Relaxed structures: I4/mmm La2BiO2(103) on Fm-3m Ir(111)

2 cells of La2BiO2(103) on 12 of Ir(111), with [010] along [10-1]; the film is strained by +4.1% and −3.1% in the plane and −0.5% along its normal. The learned potential PET-MAD placed the film on the substrate, for up to three pairs of terminations. DFT then relaxed up to 6 Å on each side of the interface, with the rest of the substrate held and the rest of the film rigid, and the same atoms of each slab alone.

The interface (8 Bi, 72 Ir, 16 La and 16 O atoms), relaxed in r2SCAN+rVV10:
112
Lattice="-8.1302 0 0 2.71 -9.3879 0 0 0 38.4" pbc="T T F"
Ir -4.061 -8.607 7.328
Ir -1.351 -8.607 7.328
Ir 1.359 -8.607 7.328
Ir -5.416 -6.26 7.328
Ir -2.706 -6.26 7.328
Ir 0.004 -6.26 7.328
Ir -6.771 -3.913 7.328
Ir -4.061 -3.913 7.328
Ir -1.351 -3.913 7.328
Ir -5.416 -1.566 7.328
Ir -2.706 -1.566 7.328
Ir 0.004 -1.566 7.328
Ir -5.417 -7.825 9.492
Ir -2.707 -7.825 9.492
Ir 0.003 -7.825 9.492
Ir -4.062 -5.478 9.492
Ir -1.352 -5.478 9.492
Ir 1.358 -5.478 9.492
Ir -5.417 -3.131 9.492
Ir -2.707 -3.131 9.492
Ir 0.003 -3.131 9.492
Ir -6.773 -0.784 9.492
Ir -4.062 -0.784 9.492
Ir -1.352 -0.784 9.492
Ir -4.065 -7.041 11.694
Ir -1.355 -7.041 11.694
Ir 1.355 -7.041 11.694
Ir -5.42 -4.694 11.694
Ir -2.71 -4.694 11.694
Ir 0 -4.694 11.694
Ir -6.775 -2.347 11.694
Ir -4.065 -2.347 11.694
Ir -1.355 -2.347 11.694
Ir -5.42 0 11.694
Ir -2.71 0 11.694
Ir 0 0 11.694
Ir -4.069 -8.605 13.922
Ir -1.356 -8.602 13.919
Ir 1.351 -8.606 13.924
Ir -5.421 -6.265 13.925
Ir -2.703 -6.261 13.93
Ir -0.004 -6.263 13.924
Ir -6.783 -3.917 13.889
Ir -4.058 -3.924 13.897
Ir -1.356 -3.929 13.918
Ir -5.423 -1.565 13.886
Ir -2.707 -1.569 13.918
Ir -0.011 -1.569 13.915
Ir -5.423 -3.129 16.017
Ir -5.421 -7.809 16.145
Ir -2.709 -7.818 16.137
Ir -4.046 -5.484 16.128
Ir 1.335 -5.48 16.124
Ir -2.706 -3.141 16.115
Ir -0.01 -3.143 16.101
Ir -6.787 -0.762 16.102
Ir -4.069 -0.762 16.099
Ir -1.365 -0.77 16.122
Ir -0.021 -7.801 16.153
Ir -1.356 -5.467 16.252
Ir -5.423 -4.654 18.232
Ir -6.755 -2.341 18.203
Ir -4.106 -2.338 18.213
Ir 1.35 -7.007 18.34
Ir -1.358 -2.334 18.284
Ir -5.431 -0.042 18.338
Ir -2.731 -0.017 18.338
Ir -0.015 -0.024 18.344
Ir -4.078 -7.03 18.353
Ir -1.381 -7.044 18.411
Ir -2.753 -4.638 18.44
Ir 0.048 -4.648 18.442
O -3.181 -4.464 20.542
O 0.646 -4.45 20.528
Bi 1.305 -8.513 20.624
Bi -2.888 -8.115 20.678
La -7.419 -2.116 21.035
La -3.299 -2.135 21.035
La -5.326 -5.239 21.096
La -1.235 -5.262 21.386
O -5.356 -2.961 21.881
O -1.285 -2.928 21.986
O -7.42 -1.437 23.382
O -3.374 -1.447 23.384
La -4.774 -8.567 24.083
La -0.715 -8.589 24.09
Bi 1.049 -5.504 24.198
La -5.393 -2.42 24.154
La -1.321 -2.394 24.212
Bi -3.083 -5.416 24.293
O -5.453 -0.093 24.854
O -1.386 -0.087 24.855
O -4.834 -8.141 26.407
O -0.769 -8.141 26.407
La -4.91 -5.915 27.107
La -0.845 -5.915 27.107
La -2.783 -9.085 27.186
La 1.283 -9.085 27.186
Bi -7.283 -2.673 27.448
Bi -3.217 -2.673 27.448
O -2.874 -6.805 27.94
O 1.192 -6.805 27.94
O -4.952 -5.681 29.548
O -0.887 -5.681 29.548
Bi -7.386 -0.462 30.039
Bi -3.321 -0.462 30.039
La -2.92 -6.581 30.21
La 1.145 -6.581 30.21
La -4.998 -3.478 30.415
La -0.933 -3.478 30.415
O -2.959 -4.413 31.069
O 1.106 -4.413 31.069

The strained slab of I4/mmm La2BiO2(103) alone (8 Bi, 16 La and 16 O atoms), relaxed in r2SCAN+rVV10:
40
Lattice="-8.1302 0 0 2.71 -9.3879 0 0 0 24" pbc="T T F"
O -3.349 -4.333 6.743
O 0.747 -4.224 6.702
Bi -2.355 -8.409 7.15
Bi 0.868 -8.267 7.142
La -1.292 -5.144 7.441
La -3.348 -2.055 7.398
La -7.397 -2.002 7.358
La -5.408 -5.134 7.454
O -5.396 -2.899 8.138
O -1.283 -2.865 8.117
O -7.429 -1.475 9.611
O -3.361 -1.554 9.682
La -4.767 -8.57 10.328
La -0.705 -8.596 10.315
Bi -3.071 -5.376 10.529
La -5.397 -2.404 10.481
La -1.309 -2.411 10.471
Bi 0.989 -5.35 10.559
O -5.467 -0.131 11.146
O -1.361 -0.131 11.139
O -4.832 -8.143 12.665
O -0.767 -8.143 12.665
La -2.78 -9.087 13.444
La 1.285 -9.087 13.444
La -4.908 -5.917 13.364
La -0.843 -5.917 13.364
Bi -7.28 -2.675 13.706
Bi -3.215 -2.675 13.706
O -2.872 -6.807 14.197
O 1.193 -6.807 14.197
O -4.95 -5.683 15.806
O -0.885 -5.683 15.806
Bi -7.384 -0.464 16.297
Bi -3.319 -0.464 16.297
La -2.918 -6.583 16.468
La 1.147 -6.583 16.468
La -4.997 -3.48 16.673
La -0.931 -3.48 16.673
O -2.957 -4.415 17.327
O 1.108 -4.415 17.327
